Relaxed surfaces of BaCu2O4 (I41/a)

Miller indices refer to the conventional cell with roughly a = 6.2 Å, c = 9.6 Å. A slab's termination, or an adsorbate's site, needn't be the most stable one. Unless it was free, the lattice is the bulk crystal's, which may come from another functional.

A (211) slab (16 Ba, 32 Cu and 64 O atoms), relaxed in r2SCAN+U:
112
Lattice="6.4897 0 0 1.2976 21.3536 0 0 0 26.5549" pbc="T T F"
O 1.138 1.508 8.347
Cu 6.137 0.505 8.515
O 5.229 2.153 8.568
O 2.485 13.181 8.698
Ba 1.053 15.387 8.801
Ba 3.569 4.612 8.862
O 6.928 8.643 8.886
O 4.449 19.53 9.005
O 4.634 11.93 9.067
Cu 0.325 2.887 9.239
O 1.394 6.162 9.238
O 5.384 17.083 9.242
Cu 2.063 7.879 9.32
Ba 0.801 11.358 9.319
Cu 4.118 13.615 9.332
Cu 6.092 18.755 9.286
O 3.79 7.132 9.416
Cu 5.38 7.987 9.407
O 1.288 17.966 9.421
O 6.827 20.443 9.411
O 3.57 15.369 9.452
Cu 2.898 18.784 9.467
O 2.716 9.509 9.567
Ba 3.222 0.754 9.732
O 5.999 4.431 9.692
O 5.808 13.843 10.004
O 1.887 3.142 10.142
Cu 4.324 16.526 10.627
Cu 0.377 5.704 10.684
O 5.514 8.486 11.132
O 2.912 19.291 11.215
Ba 3.958 10.749 11.4
O 1.005 14.991 11.485
O 3.571 4.261 11.592
O 1.823 12.463 11.724
O 1.146 7 11.775
Cu 2.605 14.147 11.823
Cu 5.893 14.149 11.802
O 5.036 17.749 11.835
Ba 0.024 0.079 11.852
Cu 0.656 8.783 11.925
O 4.404 1.769 11.971
Cu 5.181 3.45 12.002
Cu 1.956 3.466 11.963
O 6.666 10.559 11.953
O 3.337 15.832 12.014
O 5.907 5.133 12.138
O 4.25 13.337 12.125
Cu 4.524 19.5 12.077
Ba 3.739 6.839 12.235
Ba 1.161 17.525 12.247
O 4.003 21.262 12.237
O 0.332 2.639 12.309
O 2.239 9.095 12.798
O 6.121 19.759 12.938
Cu 0.887 11.768 13.14
Cu 3.44 1.118 13.415
O 5.992 14.48 13.617
O 2.087 3.79 13.757
O 3.994 10.247 14.246
Ba 0.587 6.046 14.32
O 1.621 12.977 14.318
Ba 4.463 16.714 14.308
O 4.909 7.752 14.417
O 1.374 20.902 14.43
Cu 1.1 14.74 14.478
O 2.286 18.408 14.541
O 4.15 2.327 14.602
Cu 3.67 4.103 14.63
Cu 2.37 9.419 14.592
Cu 5.635 9.436 14.553
O 6.411 11.116 14.584
Ba 4.302 12.807 14.703
O 7.077 16.491 14.72
Cu 3.019 20.093 14.732
O 2.503 0.423 14.831
O 3.18 5.886 14.78
Cu 6.221 20.09 14.752
O 0.755 8.625 14.962
O 4.619 19.248 15.07
Ba 0.368 2.137 15.155
O 2.712 14.948 15.34
O 5.302 4.4 15.423
Cu 3.949 7.181 15.871
Cu 1.3 17.713 15.928
O 2.439 9.744 16.413
O 6.305 20.396 16.551
Ba 1.104 12.132 16.823
O 4.817 8.455 16.863
O 1.61 3.376 16.988
Cu 5.435 4.899 17.147
O 0.536 5.753 17.139
O 5.286 13.797 17.143
Cu 2.725 15.455 17.088
O 4.336 16.273 17.134
O 2.053 18.871 17.103
Ba 3.525 1.527 17.236
Cu 2.263 5.007 17.234
Cu 1.506 20.624 17.223
O 2.932 6.723 17.317
Cu 4.001 9.999 17.316
Cu 6.022 15.485 17.269
O 6.729 17.156 17.313
O 6.182 0.956 17.488
O 1.174 14.709 17.55
O 3.888 4.243 17.669
Ba 0.757 8.274 17.693
Ba 4.57 18.852 17.754
O 3.138 21.058 17.857
O 5.587 10.733 17.987
Cu 4.678 12.381 18.039
O 3.188 11.378 18.208

A (101) slab (8 Ba, 16 Cu and 32 O atoms), relaxed in r2SCAN+U:
56
Lattice="6.4897 0 0 -0.4325 10.9794 0 0 0 26.2585" pbc="T T F"
Ba 4.694 2.983 8.536
O 4.741 8.335 8.597
Cu 4.855 10.112 8.566
Ba 1.096 8.387 8.724
O 5.78 0.813 8.927
O 2.083 3.693 8.865
O 2.059 5.074 8.99
O 1.183 10.847 9.587
O 4.6 5.306 9.692
Cu 3.245 0.039 10.431
O 3.142 1.91 10.421
O -0.113 3.66 10.381
Cu 4.465 8.109 10.416
O 2.882 9.129 10.396
Cu 0.041 0.199 10.513
Cu 1.517 2.803 10.463
Cu 6.247 5.487 10.506
Cu 3.011 5.387 10.601
O 6.138 7.324 10.566
O 4.859 0.206 11.34
O 1.375 5.679 11.392
O 0.324 10.579 12.114
O 1.031 2.222 12.15
O 3.759 5.136 12.249
O 4.06 7.774 12.211
Ba 4.87 2.693 12.448
Ba 1.407 8.17 12.563
Cu 1.741 0.795 13.085
Cu 4.749 6.365 13.173
Ba 4.651 9.97 13.696
Ba 1.62 4.468 13.811
O 2.731 2.025 14.009
O 1.997 10.366 14.048
O 5.458 4.939 14.108
O 5.733 7.56 14.145
O 5.115 1.481 14.867
O 1.63 6.954 14.918
Cu 3.479 1.774 15.657
Cu -0.041 6.962 15.745
O -0.081 10.816 15.692
Cu 0.243 1.674 15.752
Cu 4.973 4.357 15.795
O 3.347 5.25 15.838
Cu 3.245 7.121 15.827
Cu 1.592 10.031 15.842
O 0.113 3.501 15.877
O 3.175 9.01 15.862
O 1.89 1.854 16.566
O 4.874 7.293 16.671
O 4.43 2.086 17.268
O 0.709 6.347 17.331
O 4.407 3.468 17.393
Ba 4.961 9.753 17.534
Ba 1.796 4.178 17.722
Cu 1.202 8.028 17.692
O 1.316 9.805 17.661

A (110) slab (12 Ba, 24 Cu and 48 O atoms), relaxed in r2SCAN+U:
84
Lattice="6.4897 0 0 0.865 12.9505 0 0 0 29.1" pbc="T T F"
O 4.186 11.131 7.846
O 0.888 12.456 8.239
Cu 2.491 11.504 8.278
Cu 5.754 11.539 8.589
O 5.884 6.471 8.731
O 4.715 5.786 8.775
Ba 3.378 1.948 8.942
Ba 3.778 8.28 8.929
O 0.95 1.605 9.462
O 2.001 3.862 9.639
O 1.226 8.042 9.622
O 2.33 10.315 9.709
Cu 0.258 0.027 10.016
Cu 0.403 3.227 10.183
Cu 0.675 9.695 10.17
Cu 0.504 6.466 10.256
O 6.569 11.465 10.46
O 5.216 2.544 10.65
O 5.517 9.134 10.748
O 6.341 4.848 10.841
Ba 3.681 4.924 11.24
Ba 4.042 11.403 11.4
O 3.337 1.103 11.54
O 3.779 7.597 11.618
O 0.938 0.116 11.71
O 1.509 6.543 11.815
Cu 4.973 1.644 12.23
Cu 1.734 1.666 12.298
Cu 5.397 8.134 12.291
Cu 2.179 8.144 12.354
O 6.584 2.251 12.926
O 7.017 8.753 12.942
O 2.513 3.191 12.977
O 2.889 9.716 13.017
Ba 0.388 4.846 13.484
Ba 0.771 11.366 13.489
O 4.782 0.645 13.782
O 5.258 7.111 13.82
O 4.208 4.809 13.957
O 4.643 11.296 13.991
Cu 3.461 3.238 14.55
Cu 3.689 6.46 14.545
Cu 3.894 9.713 14.55
Cu 3.233 0.015 14.555
O 2.715 1.666 15.143
O 3.144 8.13 15.109
O 2.14 5.83 15.318
O 2.529 12.315 15.28
Ba 6.534 1.629 15.616
Ba 7.017 8.06 15.611
O 4.409 3.284 16.123
O 4.898 9.709 16.083
O 0.338 4.225 16.174
O 0.771 10.673 16.158
Cu 5.608 11.282 16.746
Cu 5.189 4.81 16.802
Cu 2.39 11.292 16.809
Cu 1.949 4.831 16.87
O 6.279 12.882 17.285
O 5.984 6.359 17.39
O 4.008 11.829 17.482
O 3.585 5.372 17.56
Ba 3.745 8.023 17.7
Ba 3.241 1.551 17.86
O 0.581 1.627 18.259
O 2.27 10.291 18.352
O 1.706 3.931 18.45
O 1.218 7.961 18.64
Cu 6.418 0.009 18.844
Cu 6.519 3.248 18.917
Cu 7.112 9.731 18.93
Cu 6.664 6.448 19.084
O 5.457 9.11 19.391
O 4.921 2.613 19.461
O 6.561 11.384 19.478
O 5.972 4.87 19.638
Ba 3.544 4.527 20.157
Ba 4.009 11.145 20.171
O 2.207 0.689 20.325
O 1.038 0.004 20.369
Cu 2.033 7.886 20.511
Cu 5.296 7.922 20.822
O 6.9 6.97 20.861
O 3.602 8.295 21.254

A (321) slab (12 Ba, 24 Cu and 48 O atoms), relaxed in r2SCAN+U with the first 30 atoms held:
84
Lattice="6.4897 0 0 -2.1635 16.7842 0 0 0 25.8982" pbc="T T F"
O 3.613 15.426 11.157
Cu 4.11 13.662 11.321
O 4.606 11.897 11.485
O 0.541 9.141 11.734
O 2.905 10.061 11.942
Ba 0.757 11.807 11.962
O -0.785 14.1 12.131
Cu 0 0 12.176
O 5.112 2.685 12.22
Cu -1.082 8.392 12.176
Cu 2.163 8.392 12.176
Ba 3.569 4.977 12.39
O 1.421 6.723 12.409
O 3.785 7.643 12.618
O -0.28 4.887 12.867
Cu 0.216 3.123 13.031
O 0.713 1.358 13.195
O 0.974 15.387 13.444
Ba 3.353 1.269 13.672
O 3.337 16.307 13.653
O 1.811 3.561 13.842
Cu 0.433 6.245 13.886
O -0.946 8.93 13.931
Cu -0.649 14.637 13.886
Cu 2.596 14.637 13.886
Ba 4.002 11.222 14.1
O 1.854 12.968 14.12
O 4.217 13.888 14.328
O 0.152 11.132 14.577
Cu 0.649 9.368 14.741
O 1.942 16.032 8.088
Cu 3.902 0.95 8.234
O 3.928 13.25 8.363
Ba 4.403 15.812 8.44
O 4.206 2.622 8.656
Ba 0.518 9.209 8.892
Cu -0.921 12.548 8.865
Cu 2.357 12.659 8.93
O -0.228 14.188 8.857
O 1.951 7.036 9.044
O 4.881 10.868 8.99
O 0.778 11.809 9.091
Cu 3.592 4.232 9.16
O 3.041 9.253 9.467
O 4.148 5.813 9.747
Cu 3.554 7.534 9.694
O -0.007 2.877 9.899
Ba 0.271 5.594 10.226
O 2.23 3.855 10.305
O 5.225 7.981 10.392
Cu 1.582 2.158 10.478
Cu 4.842 2.317 10.452
Cu 3.872 10.522 10.46
O 0.891 0.47 10.638
O 2.474 13.256 10.622
Ba 0.983 15.565 10.641
O 3.245 1.505 10.966
O 1.118 7.597 14.95
O 3.627 4.809 15.084
O -0.523 5.789 15.403
Ba 3.78 7.478 15.358
O 2.282 9.777 15.438
Cu 5.253 4.119 15.626
Cu 1.965 4.172 15.58
Cu 0.875 12.519 15.59
O -0.583 15.139 15.672
Ba 0.223 0.8 15.779
O 4.491 2.462 15.856
O 0.378 3.423 16.127
O 1.707 13.877 16.497
Cu 0.966 15.523 16.566
Cu 3.847 1.215 16.97
O 3.948 11.235 17.007
Cu 2.358 10.385 17.134
O -0.15 12.144 17.055
Ba 4.206 13.833 17.12
O 2.557 16.328 17.135
O 2.331 0.264 17.187
Cu -0.858 10.443 17.209
O 2.091 4.868 17.33
O 4.91 8.79 17.286
O 2.823 5.974 17.529
Ba 0.341 7.129 17.528
O 0.795 9.71 17.661

A (211) slab (8 Ba, 16 Cu and 32 O atoms), relaxed in r2SCAN+U with the first 26 atoms held:
56
Lattice="6.4897 0 0 -2.5961 10.6768 0 0 0 26.081" pbc="T T F"
O -0.946 8.533 11.063
Ba 0.108 0.092 11.597
O 3.57 4.308 11.617
O 1.145 7.068 11.812
O 4.45 1.812 11.896
Cu 1.947 3.498 11.933
Cu 5.192 3.498 11.933
Cu 0.649 8.836 11.933
O -0.556 5.183 11.97
O 0.152 10.604 12.054
O 0.324 2.687 12.249
Ba 3.785 6.903 12.269
O 2.243 9.139 12.804
Cu 3.461 1.104 13.277
O 2.083 3.747 13.751
Ba 0.541 5.983 14.286
O 4.002 10.199 14.306
O 4.174 2.282 14.501
Cu 3.677 4.05 14.622
O -1.607 7.703 14.585
Cu -0.866 9.388 14.622
Cu 2.379 9.388 14.622
O 2.472 0.397 14.659
O 3.181 5.818 14.743
O 0.756 8.578 14.938
Ba 0.324 2.117 14.958
O 1.163 1.559 8.343
Cu 6.129 0.577 8.378
O 5.255 2.271 8.502
Ba 3.628 4.729 8.871
O 0.573 8.877 8.882
Cu 0.363 2.98 9.171
O 1.48 6.406 9.194
Cu 2.207 8.085 9.169
O 2.948 9.78 9.22
O 3.889 7.284 9.299
Cu -0.98 8.104 9.304
O -0.363 4.611 9.492
Ba 3.28 0.82 9.598
O 1.915 3.228 10.099
Cu 0.442 5.84 10.596
O 5.299 4.332 15.41
Cu 3.886 7.056 15.964
O 2.461 9.69 16.424
O 1.581 3.242 16.864
Ba 3.528 1.474 17.111
Cu -1.09 4.783 17.144
O 0.497 5.622 17.113
O -1.815 8.207 17.115
Cu -2.362 9.951 17.148
Cu 2.204 4.859 17.222
O 6.198 0.961 17.348
O 2.833 6.562 17.357
O 3.845 4.129 17.662
Ba 0.714 8.198 17.692
O -0.747 10.389 17.81

A (321) slab (12 Ba, 24 Cu and 48 O atoms), relaxed in r2SCAN+U with the first 30 atoms held:
84
Lattice="6.4897 0 0 -2.1635 16.7842 0 0 0 25.8128" pbc="T T F"
O 4.174 5.652 11.071
O 0.109 2.896 11.321
O 2.472 3.816 11.529
Ba 0.324 5.562 11.549
O 5.272 7.854 11.718
Cu 1.731 2.147 11.763
Cu 4.975 2.147 11.763
Cu 3.894 10.539 11.763
O 2.516 13.223 11.807
O 0.989 0.477 11.996
Ba 0.973 15.516 11.976
O 3.352 1.397 12.205
O 3.613 15.426 12.454
Cu 4.11 13.662 12.618
O 4.606 11.897 12.782
O 0.541 9.141 13.031
O 2.905 10.061 13.239
Ba 0.757 11.807 13.259
O -0.785 14.1 13.429
Cu 0 0 13.473
O 5.112 2.685 13.517
Cu -1.082 8.392 13.473
Cu 2.163 8.392 13.473
Ba 3.569 4.977 13.687
O 1.421 6.723 13.707
O 3.785 7.643 13.915
O -0.28 4.887 14.164
Cu 0.216 3.123 14.328
O 0.713 1.358 14.492
O 0.974 15.387 14.741
O 3.504 7.148 8.019
Ba 3.904 9.788 8.163
O -0.597 8.062 8.354
O 1.724 0.478 8.536
Ba 0.106 2.986 8.55
Cu 5.162 6.411 8.451
Cu 1.954 6.457 8.543
O 1.933 16.503 8.505
O 4.459 4.702 8.591
O 0.36 5.614 8.651
O 2.043 11.33 8.737
Cu 0.399 15.584 8.693
Cu 3.331 1.272 9.099
O 2.623 2.935 9.127
O 3.876 13.212 9.421
O -0.278 14.334 9.772
Ba 4.039 15.935 9.882
O 4.897 1.65 9.972
Cu -0.984 12.65 10.011
Cu 3.445 4.286 10.055
Cu 2.318 12.475 10.093
O 2.044 7.021 10.25
Ba 0.594 9.386 10.259
O 4.892 10.959 10.274
O 3.218 9.174 10.731
O 0.628 12.074 10.685
Cu 3.687 7.424 10.955
O 1.856 3.533 15.028
O 3.374 16.329 14.985
Ba 3.392 1.243 15.063
Cu -0.699 14.646 15.14
Cu 0.45 6.28 15.186
O -0.926 8.901 15.242
Cu 2.614 14.67 15.157
O 1.908 12.985 15.283
Ba 4.059 11.245 15.42
O 4.198 13.869 15.497
Cu 0.736 9.349 15.96
O 0.154 11.102 15.995
O 1.257 7.61 16.142
O 3.606 4.942 16.559
O 2.34 9.839 16.621
Cu 2.011 4.121 16.719
O -0.521 5.892 16.67
Ba 3.799 7.596 16.71
Cu 5.31 4.189 16.803
Cu 1.042 12.458 16.766
O 4.66 2.537 16.879
O -0.82 15.115 16.883
Ba 0.125 0.78 17.187
O 0.466 3.478 17.284
O 2.782 0.321 17.544
Cu 0.794 15.393 17.592
O 1.432 13.753 17.873

A (310) slab (12 Ba, 24 Cu and 48 O atoms), relaxed in r2SCAN+U with the first 33 atoms held:
84
Lattice="9.4787 0 0 -4.7393 9.9132 0 0 0 27.8776" pbc="T T F"
Cu 0 2.974 11.73
Cu 2.37 7.931 11.73
O 3.14 9.596 11.865
O 3.969 7.074 12.047
Ba 5.924 1.487 12.226
O -0.77 5.813 12.405
O 7.879 3.291 12.586
Cu 0 0 12.722
Cu -2.37 4.957 12.722
O -3.14 6.622 12.857
O 5.51 4.1 13.038
Ba -1.185 8.426 13.217
O 0.77 2.839 13.396
O 1.599 0.317 13.578
Cu 2.37 1.983 13.713
Cu 4.739 6.939 13.713
O 3.14 3.648 13.848
O 3.969 1.126 14.03
Ba 1.185 5.452 14.208
O 3.969 9.778 14.387
O 3.14 7.256 14.569
Cu 4.739 3.965 14.704
Cu 2.37 8.922 14.704
O 6.339 0.675 14.839
O 0.77 8.066 15.021
Ba -1.185 2.478 15.2
O 5.51 6.804 15.379
O 6.339 4.282 15.56
Cu 4.739 0.991 15.695
Cu -2.37 5.948 15.695
O -1.599 7.614 15.831
O -0.77 5.092 16.012
Ba -3.554 9.418 16.191
Ba 1.214 4.523 8.398
O 3.775 8.343 8.442
O 3.216 3.286 8.722
O 1.404 9.446 8.792
Cu 2.142 7.777 8.936
Ba 8.386 0.757 9.236
O 2.872 6.172 9.196
Cu 4.799 2.761 9.267
O 0.361 7.258 9.251
O 5.49 4.494 9.444
O 6.51 2.367 9.738
Cu -0.117 9.203 9.721
Cu 7.228 4.048 9.841
O -1.657 5.781 9.81
O 4.101 1.167 10.036
O -0.559 3.39 10.027
Ba 5.612 7.255 9.95
O -1.79 9.006 10.436
Cu 2.312 0.812 10.634
Cu -0.165 6.304 10.768
O 1.646 2.535 10.896
O 0.707 0.069 11.027
Ba 3.429 4.559 11.286
O 1.478 6.34 11.632
O 0.8 8.818 11.594
O 3.901 3.911 16.333
O 3.14 1.245 16.522
Cu 2.365 2.901 16.652
Cu 0.048 7.925 16.693
O 0.794 2.052 16.76
Ba 3.359 6.358 17.095
O 5.365 0.846 17.402
O 1.559 4.418 17.481
O 1.712 8.347 17.503
Cu -0.32 4.625 17.726
Cu 6.985 0.164 17.77
O 7.565 1.883 17.961
Ba 5.643 3.613 18.281
O -1.884 5.203 18.383
O -0.62 7.628 18.354
Cu -2.302 6.947 18.52
O 3.986 9.765 18.48
O -2.877 8.645 18.734
Cu -0.336 1.675 18.814
O 5.379 6.489 18.869
Cu 1.669 3.227 19.142
Cu 4.819 8.243 19.069
O 3.416 3.02 19.247
O -0.125 3.523 19.221
Ba 3.573 0.445 19.286
O 1.227 1.573 19.782

A (312) slab (12 Ba, 24 Cu and 48 O atoms), relaxed in r2SCAN+U with the first 31 atoms held:
84
Lattice="6.4897 0 0 0.865 15.695 0 0 0 27.6837" pbc="T T F"
O 3.785 7.078 11.726
O 2.905 9.585 11.878
O 4.606 11.469 12.046
Cu 0.433 5.343 12.468
Ba 0.757 11.229 12.468
Cu 4.11 13.19 12.468
Ba 0.973 15.152 12.468
O 3.613 14.912 12.889
O 4.45 1.101 13.057
O 3.57 3.608 13.209
Cu 1.947 2.755 13.382
Cu 5.192 2.755 13.382
O 5.544 7.865 13.387
O 5.704 13.339 13.377
O 0.324 1.902 13.555
O 5.933 4.409 13.707
O 1.145 6.293 13.875
Cu 3.461 0.167 14.297
Ba 3.785 6.053 14.297
Cu 0.649 8.014 14.297
Ba 4.002 9.976 14.297
O 6.642 9.736 14.719
O 1.854 11.62 14.886
O 0.974 14.127 15.038
O 2.083 2.689 15.216
O 2.243 8.163 15.206
Cu 2.596 13.274 15.211
Cu 5.84 13.274 15.211
O 4.217 12.421 15.384
O 3.337 14.928 15.536
O 4.174 1.117 15.704
O 1.932 7.466 8.32
O 4.05 6.04 8.538
Ba 0.573 9.684 8.744
Ba 6.63 5.819 8.826
Cu 3.597 7.727 8.992
O 3.118 9.485 9.289
O 4.92 11.222 9.337
O 3.925 13.69 9.483
O 5.304 7.934 9.702
O 0.785 12.109 9.743
Cu 5.563 12.876 9.771
Cu 2.372 12.944 9.864
O 5.082 2.459 9.967
O 0.686 1.021 10.328
O 6.202 14.409 10.387
Ba 3.431 0.536 10.457
Cu 3.896 10.453 10.623
Ba 3.558 4.566 10.653
Cu 0.181 2.66 10.782
O 6.216 4.435 11.053
O 1.4 6.269 11.205
O 0.541 8.804 11.351
Cu 2.157 7.931 11.525
Cu 5.426 7.921 11.539
O 1.846 2.76 11.556
O 2.485 13.036 11.653
Ba 0.38 0.917 16.022
Cu 3.699 2.847 16.044
Cu 0.849 10.736 16.122
Ba 0.546 5.007 16.292
O 3.155 4.555 16.418
O 5.351 3.048 16.846
O 4.863 6.602 16.812
Cu 2.241 8.31 17.004
O 5.887 13.185 17.063
Cu 5.533 8.301 17.15
O 3.855 9.103 17.177
O 0.688 7.511 17.297
O 6.261 9.967 17.388
O 1.672 11.73 17.422
Cu 3.821 5.515 17.823
Ba 4.547 15.454 17.94
Cu 0.949 13.277 18.018
Ba 4.155 11.53 18.052
O 1.456 1.369 18.577
Cu 5.455 3.033 18.666
O 0.58 3.806 18.794
O 2.551 13.855 18.797
Cu 2.243 3.002 18.896
O 3.898 2.202 19
O 3.024 4.631 19.104
O 6.655 14.534 19.089
Cu 1.689 15.501 19.18

A (132) slab (12 Ba, 24 Cu and 48 O atoms), relaxed in r2SCAN+U with the first 36 atoms held:
84
Lattice="6.4897 0 0 -0.865 15.695 0 0 0 26.7743" pbc="T T F"
O -0.352 6.862 11.368
O 1.407 5.029 11.501
Ba 4.867 1.878 11.558
Cu 4.543 7.764 11.558
O 1.189 10.499 11.615
Ba 4.218 13.65 11.558
Cu 0.866 15.612 11.558
O 2.949 8.666 11.748
O 1.578 13.956 11.935
O 3.77 4.275 12.068
Cu -0.433 10.352 12.473
Cu 2.812 10.352 12.473
O 2.72 0.734 12.877
O 4.046 6.748 13.01
O 2.676 12.038 13.197
O 4.435 10.205 13.33
Ba 1.622 3.131 13.387
Cu 4.759 5.093 13.387
Ba 1.406 7.054 13.387
Cu 1.082 12.94 13.387
O 4.218 15.675 13.444
O -0.513 13.842 13.577
O 5.472 3.437 13.764
O 0.309 9.451 13.897
Cu -0.649 15.528 14.302
Cu 2.596 15.528 14.302
O 5.748 5.91 14.706
O 0.585 11.924 14.839
O 0.08 1.519 15.026
Cu 4.975 2.421 15.216
Ba 4.651 8.307 15.216
Cu 1.298 10.269 15.216
Ba 4.435 12.23 15.216
O 0.974 15.381 15.159
O 1.622 5.156 15.273
O 3.381 3.323 15.406
O 1.372 0.869 8.022
Ba 4.662 3.616 8.011
O 2.015 14.357 8.022
O 2.049 4.132 8.445
Cu 3.667 13.705 8.519
Cu 2.994 0.355 8.668
Cu 6.475 0.161 8.904
O 4.576 12.211 8.87
O 2.046 5.393 9.038
O 2.677 10.344 9.031
O 3.833 15.457 9.287
O 3.242 2.025 9.421
Ba 0.855 12.398 9.562
Cu 1.53 2.733 9.693
O 4.61 5.384 9.759
Ba 1.251 8.483 9.779
Cu 4.294 10.6 9.8
O -0.142 3.503 9.867
O 4.952 8.863 10.127
O -0.19 14.801 10.327
Cu 3.017 5.102 10.639
Cu -0.244 5.195 10.623
O 1.08 1.609 11.131
O 5.402 11.345 11.09
O 1.89 8.567 15.602
O 3.27 14.566 15.746
Cu -0.022 4.923 16.09
Cu 3.277 5.001 16.119
O 2.504 11.007 16.362
O 4.413 1.424 16.619
O 3.26 6.74 16.689
Cu 4.308 15.527 16.867
Ba 1.849 1.75 17.013
O 4.874 4.835 17.003
Cu 1.74 7.654 17.228
Ba 1.08 13.076 17.234
O 0.715 3.956 17.48
O 5.48 11.649 17.491
O 0.049 8.231 17.603
O 5.274 14.32 17.841
O 4.331 9.286 17.85
Cu -0.45 10.004 17.886
Cu 2.726 10.082 17.911
O -0.852 15.649 18.164
Cu 1.366 5.356 18.358
O 1.155 10.648 18.504
Ba 4.708 6.784 18.779
O 1.978 6.926 18.93
